Relaxed structures: Pm-3m PbTiO3(110) on R-3c AlF3(10-14)

3 cells of PbTiO3(110) on 2 of AlF3(10-14), with [1-11] along [20-2-1]; the film is strained by +1.8% and −0.4% in the plane and −0.4% along its normal. The learned potential PET-MAD placed the film on the substrate, for up to three pairs of terminations. DFT then relaxed up to 6 Å on each side of the interface, with the rest of the substrate held and the rest of the film rigid, and the same atoms of each slab alone.

The strained slab of Pm-3m PbTiO3(110) alone (63 O, 21 Pb and 21 Ti atoms), relaxed in r2SCAN+rVV10:
105
Lattice="0 6.9255 0 -9.5902 0 0 0 0 33.6" pbc="T T F"
O -9.327 2.211 7.122
O -1.765 5.506 7.347
O -4.607 3.226 7.522
Pb -2.156 3.201 7.639
Pb -9.319 6.833 7.705
O -4.531 6.001 8.053
O -7.288 3.877 8.264
Pb -5.741 1.023 8.537
Ti -5.508 4.385 8.472
Ti -2.721 6.45 8.549
O -1.492 0.895 8.645
Ti -8.726 2.825 8.658
O -0.517 3.612 9.607
O -8.371 1.298 9.669
O -3.863 1.105 9.806
O -6.616 6.043 9.842
O -2.348 5.548 10.036
O -5.131 3.641 10.1
O -9.267 5.9 11.118
Ti -7.487 6.884 11.149
Pb -1.008 1.195 11.164
Ti -4.21 2.288 11.219
Ti -1.078 4.662 11.25
O -6.115 1.319 11.322
O -2.705 3.297 11.386
Pb -4.342 5.775 11.412
Pb -7.313 3.367 11.453
O -8.464 1.254 12.586
O -0.323 3.543 12.581
O -6.842 5.801 12.619
O -3.654 1.09 12.652
O -5.192 3.486 12.699
O -1.975 5.749 12.652
Ti -2.769 0.013 14.021
Pb -5.966 1.167 14.021
O -1.171 1.167 14.021
Ti -9.162 2.321 14.021
O -7.564 3.476 14.021
Pb -2.769 3.476 14.021
Ti -5.966 4.63 14.021
Pb -9.162 5.784 14.021
O -4.367 5.784 14.021
O -8.363 1.167 15.405
O -3.568 1.167 15.405
O -5.167 3.476 15.405
O -0.371 3.476 15.405
O -6.765 5.784 15.405
O -1.97 5.784 15.405
Ti -7.564 0.013 16.789
O -5.966 1.167 16.789
Pb -1.171 1.167 16.789
Ti -4.367 2.321 16.789
Pb -7.564 3.476 16.789
O -2.769 3.476 16.789
Ti -1.171 4.63 16.789
O -9.162 5.784 16.789
Pb -4.367 5.784 16.789
O -8.363 1.167 18.174
O -3.568 1.167 18.174
O -5.167 3.476 18.174
O -0.371 3.476 18.174
O -6.765 5.784 18.174
O -1.97 5.784 18.174
Ti -2.769 0.013 19.558
Pb -5.966 1.167 19.558
O -1.171 1.167 19.558
Ti -9.162 2.321 19.558
O -7.564 3.476 19.558
Pb -2.769 3.476 19.558
Ti -5.966 4.63 19.558
Pb -9.162 5.784 19.558
O -4.367 5.784 19.558
O -8.363 1.167 20.942
O -3.568 1.167 20.942
O -5.167 3.476 20.942
O -0.371 3.476 20.942
O -6.765 5.784 20.942
O -1.97 5.784 20.942
Pb -1.07 0.896 22.175
Pb -7.463 3.205 22.175
Pb -4.267 5.513 22.175
O -5.979 1.219 22.254
O -2.782 3.528 22.254
O -9.176 5.836 22.254
Ti -4.36 2.134 22.399
Ti -1.163 4.442 22.399
Ti -7.557 6.75 22.399
O -8.393 1.228 23.608
O -5.196 3.537 23.608
O -1.999 5.845 23.608
O -3.658 1.28 23.88
O -0.461 3.588 23.88
O -6.854 5.897 23.88
Ti -9.165 2.245 24.853
Ti -5.968 4.553 24.853
Ti -2.771 6.862 24.853
O -1.13 1.088 25.033
O -7.523 3.397 25.033
O -4.327 5.705 25.033
Pb -6.335 1.728 26.083
Pb -3.139 4.037 26.083
Pb -9.532 6.345 26.083
O -8.579 1.493 26.513
O -5.383 3.801 26.513
O -2.186 6.11 26.513

The interface (32 Al, 96 F, 63 O, 21 Pb and 21 Ti atoms), relaxed in r2SCAN+rVV10:
233
Lattice="0 6.9255 0 -9.5902 0 0 0 0 53.76" pbc="T T F"
F -7.52 1.108 6.784
F -2.725 1.108 6.784
F -6.388 4.782 7.021
F -1.593 4.782 7.021
Al -7.21 1 8.394
Al -2.415 1 8.394
F -6.756 2.754 8.514
F -1.961 2.754 8.514
Al -7.179 4.502 8.451
Al -2.384 4.502 8.451
F -7.77 6.205 8.535
F -2.975 6.205 8.535
F -5.715 0.606 9.29
F -0.92 0.606 9.29
F -8.711 4.073 9.288
F -3.916 4.073 9.288
F -8.21 1.327 9.841
F -3.414 1.327 9.841
F -6.23 4.785 9.921
F -1.435 4.785 9.921
Al -4.813 0.862 10.854
Al -0.018 0.862 10.854
F -5.307 2.594 10.873
F -0.512 2.594 10.873
Al -9.578 4.321 10.864
Al -4.783 4.321 10.864
F -9.1 6.06 10.886
F -4.305 6.06 10.886
F -6.276 0.455 11.822
F -1.481 0.455 11.822
F -8.109 3.909 11.823
F -3.314 3.909 11.823
F -8.633 1.135 12.352
F -3.838 1.135 12.352
F -5.738 4.587 12.378
F -0.943 4.587 12.378
Al -7.193 0.713 13.357
Al -2.398 0.713 13.357
F -6.708 2.445 13.357
F -1.913 2.445 13.357
Al -7.193 4.176 13.357
Al -2.398 4.176 13.357
F -7.677 5.907 13.357
F -2.882 5.907 13.357
F -5.752 0.306 14.353
F -0.957 0.306 14.353
F -8.634 3.769 14.353
F -3.839 3.769 14.353
F -8.149 0.977 14.857
F -3.354 0.977 14.857
F -6.236 4.44 14.857
F -1.441 4.44 14.857
Al -4.795 0.571 15.852
Al 0 0.571 15.852
F -5.28 2.302 15.852
F -0.484 2.302 15.852
Al -4.795 4.033 15.852
Al 0 4.033 15.852
F -9.106 5.765 15.852
F -4.311 5.765 15.852
F -6.236 0.164 16.847
F -1.441 0.164 16.847
F -8.149 3.627 16.847
F -3.354 3.627 16.847
F -8.634 0.835 17.351
F -3.839 0.835 17.351
F -5.752 4.298 17.351
F -0.957 4.298 17.351
Al -7.193 0.428 18.346
Al -2.398 0.428 18.346
F -6.708 2.159 18.346
F -1.913 2.159 18.346
Al -7.193 3.891 18.346
Al -2.398 3.891 18.346
F -7.677 5.622 18.346
F -2.882 5.622 18.346
F -5.752 0.021 19.341
F -0.957 0.021 19.341
F -8.634 3.484 19.341
F -3.839 3.484 19.341
F -8.149 0.692 19.846
F -3.354 0.692 19.846
F -6.236 4.155 19.846
F -1.441 4.155 19.846
Al -4.795 0.285 20.841
Al 0 0.285 20.841
F -5.28 2.017 20.841
F -0.484 2.017 20.841
Al -4.795 3.748 20.841
Al 0 3.748 20.841
F -9.106 5.479 20.841
F -4.311 5.479 20.841
F -8.137 3.348 21.801
F -3.352 3.353 21.907
F -6.205 6.8 21.891
F -1.418 6.798 21.88
F -8.639 0.558 22.338
F -3.814 0.575 22.277
F -5.754 4.028 22.352
F -0.904 4.016 22.369
Al -2.454 0.161 23.338
F -6.718 1.895 23.279
F -1.836 1.869 23.345
Al -7.226 3.613 23.304
F -7.675 5.357 23.347
Al -7.216 0.178 23.352
Al -2.287 3.607 23.412
F -2.829 5.317 23.369
F -8.639 3.183 24.317
F -1.091 6.659 24.449
F -3.674 3.141 24.456
F -5.939 6.824 24.526
F -3.537 0.507 24.666
F -8.25 0.511 24.818
F -6.305 3.798 24.833
F -1.307 3.831 24.966
F -4.485 5.221 25.414
Al -4.822 3.54 25.699
F -8.853 5.277 25.734
Al -0.019 6.881 25.779
Al -4.83 0.021 25.955
F -5.112 1.847 26.028
Al -9.32 3.485 25.977
F -0.332 1.7 26.093
F -7.806 2.868 26.722
F -3.404 6.689 26.899
F -0.954 6.504 27.194
F -4.735 3.938 27.394
O -6.022 6.719 27.366
O -0.259 3.971 27.618
O -2.784 2.066 27.838
Ti -6.864 0.495 28.824
O -8.561 6.632 28.751
Pb -0.64 1.732 28.895
Pb -6.96 3.927 28.949
Ti -0.642 5.174 28.887
O -5.532 2.011 28.992
Ti -3.74 2.901 28.968
O -2.39 4.463 29.104
Pb -3.766 6.402 29.128
O -7.886 2.063 30.167
O -4.798 4.343 30.244
O -1.478 6.73 30.174
O -9.465 4.344 30.316
O -6.268 6.577 30.323
O -3.118 2.031 30.506
Ti -2.193 0.661 31.723
Pb -5.375 1.697 31.652
O -0.672 2.008 31.682
Ti -8.587 2.922 31.678
Pb -2.161 4.015 31.735
O -7.098 4.289 31.698
Ti -5.418 5.233 31.719
Pb -8.562 6.289 31.669
O -3.849 6.578 31.761
O -7.84 1.915 33.057
O -2.989 1.905 33.14
O -4.647 4.197 33.077
O -9.433 4.25 33.064
O -6.255 6.539 33.074
O -1.407 6.547 33.07
Ti -7.013 0.707 34.466
O -5.415 1.861 34.466
Pb -0.619 1.861 34.466
Ti -3.816 3.016 34.466
Pb -7.013 4.17 34.466
O -2.218 4.17 34.466
Ti -0.619 5.324 34.466
O -8.611 6.478 34.466
Pb -3.816 6.478 34.466
O -7.812 1.861 35.851
O -3.017 1.861 35.851
O -9.41 4.17 35.851
O -4.615 4.17 35.851
O -6.214 6.478 35.851
O -1.419 6.478 35.851
Ti -2.218 0.707 37.235
Pb -5.415 1.861 37.235
O -0.619 1.861 37.235
Ti -8.611 3.016 37.235
O -7.013 4.17 37.235
Pb -2.218 4.17 37.235
Ti -5.415 5.324 37.235
Pb -8.611 6.478 37.235
O -3.816 6.478 37.235
O -7.812 1.861 38.619
O -3.017 1.861 38.619
O -9.41 4.17 38.619
O -4.615 4.17 38.619
O -6.214 6.478 38.619
O -1.419 6.478 38.619
Ti -7.013 0.707 40.004
O -5.415 1.861 40.004
Pb -0.619 1.861 40.004
Ti -3.816 3.016 40.004
Pb -7.013 4.17 40.004
O -2.218 4.17 40.004
Ti -0.619 5.324 40.004
O -8.611 6.478 40.004
Pb -3.816 6.478 40.004
O -7.812 1.861 41.388
O -3.017 1.861 41.388
O -9.41 4.17 41.388
O -4.615 4.17 41.388
O -6.214 6.478 41.388
O -1.419 6.478 41.388
Pb -5.314 1.591 42.621
Pb -2.117 3.899 42.621
Pb -8.511 6.208 42.621
O -0.632 1.914 42.7
O -7.026 4.222 42.7
O -3.829 6.531 42.7
Ti -2.211 0.519 42.845
Ti -8.604 2.828 42.845
Ti -5.407 5.136 42.845
O -3.046 1.923 44.054
O -9.44 4.231 44.054
O -6.243 6.54 44.054
O -7.901 1.974 44.325
O -4.705 4.283 44.325
O -1.508 6.591 44.325
Ti -7.015 0.63 45.298
Ti -3.818 2.939 45.298
Ti -0.622 5.247 45.298
O -5.374 1.782 45.478
O -2.177 4.091 45.478
O -8.571 6.399 45.478
Pb -4.186 0.114 46.529
Pb -0.989 2.422 46.529
Pb -7.383 4.731 46.529
O -3.233 2.187 46.958
O -0.036 4.496 46.958
O -6.43 6.804 46.958

The interface (32 Al, 96 F, 63 O, 21 Pb and 21 Ti atoms), relaxed in r2SCAN+rVV10:
233
Lattice="0 6.9255 0 -9.5902 0 0 0 0 53.76" pbc="T T F"
F -7.797 1.226 6.819
F -3.002 1.226 6.819
F -6.757 4.646 6.755
F -1.962 4.646 6.755
Al -7.208 1.037 8.34
Al -2.413 1.037 8.34
Al -7.195 4.486 8.326
Al -2.4 4.486 8.326
F -6.684 2.761 8.459
F -1.889 2.761 8.459
F -7.676 6.227 8.461
F -2.881 6.227 8.461
F -5.688 0.613 9.19
F -0.893 0.613 9.19
F -8.696 4.066 9.19
F -3.901 4.066 9.19
F -8.18 1.341 9.798
F -3.385 1.341 9.798
F -6.202 4.793 9.773
F -1.407 4.793 9.773
Al -4.807 0.867 10.76
Al -0.012 0.867 10.76
F -5.296 2.601 10.791
F -0.501 2.601 10.791
Al -9.583 4.33 10.753
Al -4.788 4.33 10.753
F -9.085 6.068 10.777
F -4.29 6.068 10.777
F -6.263 0.432 11.723
F -1.468 0.432 11.723
F -8.129 3.917 11.731
F -3.334 3.917 11.731
F -8.653 1.127 12.273
F -3.858 1.127 12.273
F -5.746 4.591 12.262
F -0.951 4.591 12.262
Al -7.193 0.713 13.251
Al -2.398 0.713 13.251
F -6.708 2.445 13.251
F -1.913 2.445 13.251
Al -7.193 4.176 13.251
Al -2.398 4.176 13.251
F -7.677 5.907 13.251
F -2.882 5.907 13.251
F -5.752 0.306 14.246
F -0.957 0.306 14.246
F -8.634 3.769 14.246
F -3.839 3.769 14.246
F -8.149 0.977 14.75
F -3.354 0.977 14.75
F -6.236 4.44 14.75
F -1.441 4.44 14.75
Al -4.795 0.571 15.745
Al 0 0.571 15.745
F -5.28 2.302 15.745
F -0.484 2.302 15.745
Al -4.795 4.033 15.745
Al 0 4.033 15.745
F -9.106 5.765 15.745
F -4.311 5.765 15.745
F -6.236 0.164 16.741
F -1.441 0.164 16.741
F -8.149 3.627 16.741
F -3.354 3.627 16.741
F -8.634 0.835 17.245
F -3.839 0.835 17.245
F -5.752 4.298 17.245
F -0.957 4.298 17.245
Al -7.193 0.428 18.24
Al -2.398 0.428 18.24
F -6.708 2.159 18.24
F -1.913 2.159 18.24
Al -7.193 3.891 18.24
Al -2.398 3.891 18.24
F -7.677 5.622 18.24
F -2.882 5.622 18.24
F -5.752 0.021 19.235
F -0.957 0.021 19.235
F -8.634 3.484 19.235
F -3.839 3.484 19.235
F -8.149 0.692 19.739
F -3.354 0.692 19.739
F -6.236 4.155 19.739
F -1.441 4.155 19.739
Al -4.795 0.285 20.734
Al 0 0.285 20.734
F -5.28 2.017 20.734
F -0.484 2.017 20.734
Al -4.795 3.748 20.734
Al 0 3.748 20.734
F -9.106 5.479 20.734
F -4.311 5.479 20.734
F -8.187 3.329 21.765
F -6.204 6.792 21.758
F -3.44 3.362 21.893
F -1.39 6.848 21.851
F -8.585 0.609 22.126
F -5.797 4.079 22.127
F -3.816 0.549 22.264
F -0.995 3.99 22.26
Al -7.252 0.164 23.189
F -6.675 1.885 23.157
Al -7.123 3.641 23.189
F -7.738 5.346 23.164
Al -2.396 0.181 23.338
F -2.884 5.383 23.293
F -1.971 1.923 23.389
Al -2.412 3.662 23.375
F -8.405 3.213 24.363
F -5.969 6.623 24.373
F -8.383 0.492 24.473
F -6.011 4.028 24.494
F -1.108 6.737 24.514
F -3.643 3.384 24.66
F -3.44 0.387 24.848
F -1.289 4.021 24.794
F -5.398 1.812 25.428
Al -4.936 0.147 25.7
Al -9.425 3.592 25.697
F -0.5 1.946 25.76
F -8.99 5.304 25.797
Al -9.509 0.177 25.888
Al -5.023 3.515 25.95
F -4.603 5.367 26.116
F -8.062 0.735 26.73
F -6.558 3.586 26.77
O -0.948 6.803 27.324
F -5.029 0.532 27.397
O -4.045 3.048 27.437
F -8.929 3.38 27.361
O -6.794 5.686 28.088
Ti -7.586 4.368 28.836
Ti -4.444 2.057 28.89
Pb -7.639 0.8 29.012
Pb -4.509 5.518 29.047
Ti -1.338 6.584 29.047
O -2.992 0.629 29.059
O -6.191 2.856 29.16
Pb -1.182 3.184 29.217
O -9.31 5.212 29.167
O -5.43 0.487 30.216
O -2.162 5.173 30.184
O -0.543 0.704 30.307
O -8.633 2.904 30.334
O -3.739 2.95 30.318
O -6.974 5.104 30.565
Pb -6.105 3.155 31.621
Pb -9.149 5.38 31.645
Pb -2.861 0.923 31.748
O -1.379 2.951 31.662
O -4.526 5.244 31.697
O -7.753 0.621 31.766
Ti -9.247 1.911 31.765
Ti -2.904 4.259 31.782
Ti -6.085 6.532 31.756
O -5.287 0.665 33.108
O -0.58 0.712 33.12
O -8.531 3.002 33.122
O -3.678 2.984 33.098
O -2.139 5.298 33.103
O -6.875 5.324 33.191
Pb -7.697 0.726 34.508
O -2.902 0.726 34.508
Ti -4.5 1.88 34.508
O -6.099 3.034 34.508
Pb -1.304 3.034 34.508
Ti -7.697 4.189 34.508
O -9.296 5.343 34.508
Pb -4.5 5.343 34.508
Ti -1.304 6.497 34.508
O -5.3 0.726 35.892
O -0.504 0.726 35.892
O -8.496 3.034 35.892
O -3.701 3.034 35.892
O -6.898 5.343 35.892
O -2.103 5.343 35.892
O -7.697 0.726 37.277
Pb -2.902 0.726 37.277
Ti -9.296 1.88 37.277
Pb -6.099 3.034 37.277
O -1.304 3.034 37.277
Ti -2.902 4.189 37.277
Pb -9.296 5.343 37.277
O -4.5 5.343 37.277
Ti -6.099 6.497 37.277
O -5.3 0.726 38.661
O -0.504 0.726 38.661
O -8.496 3.034 38.661
O -3.701 3.034 38.661
O -6.898 5.343 38.661
O -2.103 5.343 38.661
Pb -7.697 0.726 40.045
O -2.902 0.726 40.045
Ti -4.5 1.88 40.045
O -6.099 3.034 40.045
Pb -1.304 3.034 40.045
Ti -7.697 4.189 40.045
O -9.296 5.343 40.045
Pb -4.5 5.343 40.045
Ti -1.304 6.497 40.045
O -5.3 0.726 41.43
O -0.504 0.726 41.43
O -8.496 3.034 41.43
O -3.701 3.034 41.43
O -6.898 5.343 41.43
O -2.103 5.343 41.43
O -7.71 0.674 42.742
Pb -2.801 0.997 42.662
O -1.317 2.982 42.742
Pb -5.998 3.305 42.662
O -4.513 5.291 42.742
Pb -9.195 5.614 42.662
Ti -9.288 2.068 42.887
Ti -2.895 4.376 42.887
Ti -6.091 6.685 42.887
O -0.534 0.665 44.095
O -3.731 2.973 44.095
O -6.927 5.282 44.095
O -5.389 0.613 44.367
O -8.586 2.921 44.367
O -2.192 5.23 44.367
Ti -4.503 1.957 45.34
Ti -7.699 4.265 45.34
Ti -1.306 6.574 45.34
O -2.861 0.805 45.52
O -6.058 3.113 45.52
O -9.255 5.422 45.52
Pb -8.067 0.165 46.571
Pb -1.673 2.473 46.571
Pb -4.87 4.782 46.571
O -0.721 0.4 47
O -3.917 2.708 47
O -7.114 5.017 47
